Relaxed point defects in WMo (Cmmm)

Each is one defect in a periodic cell, named by the atoms that it adds and removes. Nearby atoms may have rearranged, and its site needn't be the most stable one. Unless it was free, the lattice is the bulk crystal's, which may come from another functional.

Sc in place of one W atom (Mo24ScW23), relaxed in r2SCAN:
48
Lattice="9.4784 0 0 3.1595 0 -8.9366 0 8.942 -4.4683" pbc="T T T"
Mo 4.737 4.474 -11.17
Mo 3.16 6.71 -11.169
Mo 6.321 6.704 -11.163
Mo 9.476 6.7 -11.167
Mo 4.764 8.938 -11.143
Mo 11.032 8.941 -11.137
W 6.313 0 -8.935
W 7.899 2.233 -8.939
W 4.765 2.275 -8.937
W 11.031 2.273 -8.933
W 3.159 4.474 -8.936
W 6.318 4.463 -8.936
W 9.479 4.462 -8.939
W 4.738 6.701 -8.928
W 7.899 6.705 -8.944
W 11.06 6.694 -8.936
W 3.157 8.941 -8.925
Mo 7.899 0.002 -6.705
Mo 3.159 2.234 -6.697
Mo 6.323 2.238 -6.695
Mo 9.474 2.238 -6.702
Mo 1.58 4.471 -6.702
Mo 4.74 4.479 -6.693
Mo 7.898 4.463 -6.712
Mo 3.164 6.704 -6.703
Mo 6.315 6.704 -6.709
Mo 9.479 6.708 -6.708
Mo 4.739 8.94 -6.7
W 6.319 0 -4.468
W 9.481 0.001 -4.48
W 1.578 2.248 -4.469
W 4.739 2.237 -4.461
W 7.9 2.241 -4.477
W 3.159 4.48 -4.466
W 6.32 4.479 -4.469
W 9.479 4.468 -4.469
W 1.607 6.669 -4.472
W 4.739 6.709 -4.466
W 7.873 6.667 -4.468
Mo 1.606 0.001 -2.268
Mo 7.874 0.004 -2.262
Mo 3.162 2.242 -2.238
Mo 6.317 2.238 -2.242
Mo 9.477 2.232 -2.236
Mo 4.739 4.471 -2.234
Mo 7.901 4.468 -2.235
Sc 0 0 0
W 6.325 0 -0.001

Sc in place of one Mo atom (Mo23ScW24), relaxed in r2SCAN:
48
Lattice="9.4784 0 0 3.1595 0 -8.9366 0 8.942 -4.4683" pbc="T T T"
Mo 7.896 4.484 -11.17
Mo 11.061 4.482 -11.172
Mo 3.136 6.674 -11.169
Mo 6.343 6.675 -11.174
Mo 9.478 6.712 -11.169
W 4.739 2.229 -8.936
W 7.902 2.241 -8.942
W 11.055 2.238 -8.946
W 3.161 4.468 -8.937
W 6.318 4.474 -8.936
W 9.478 4.471 -8.937
W 4.739 6.713 -8.937
W 7.902 6.704 -8.927
W 11.055 6.701 -8.931
W 6.343 8.939 -8.898
Sc 4.739 0 -6.702
Mo 7.894 0 -6.7
Mo 11.063 0 -6.705
Mo 9.479 2.23 -6.704
Mo 3.136 2.267 -6.7
Mo 6.342 2.268 -6.704
Mo 1.582 4.458 -6.703
Mo 4.739 4.472 -6.702
Mo 7.896 4.46 -6.702
Mo 3.162 6.69 -6.702
Mo 6.318 6.7 -6.694
Mo 9.478 6.705 -6.71
Mo 4.739 8.94 -6.688
W 9.479 0.002 -4.47
W 1.575 2.238 -4.466
W 4.738 2.23 -4.465
W 7.903 2.238 -4.46
W 3.159 4.471 -4.468
W 6.319 4.476 -4.459
W 9.478 4.466 -4.478
W 1.581 6.712 -4.471
W 4.744 6.704 -4.47
W 7.894 6.704 -4.477
W 6.319 8.94 -4.467
W 3.135 -0.001 -4.422
Mo 1.58 0.002 -2.249
Mo 7.899 0 -2.234
Mo 6.319 2.236 -2.226
Mo 9.48 2.242 -2.242
Mo 3.157 2.252 -2.234
Mo 1.58 4.47 -2.234
W 3.184 0.001 -0.047
W 9.455 0.003 -0.038
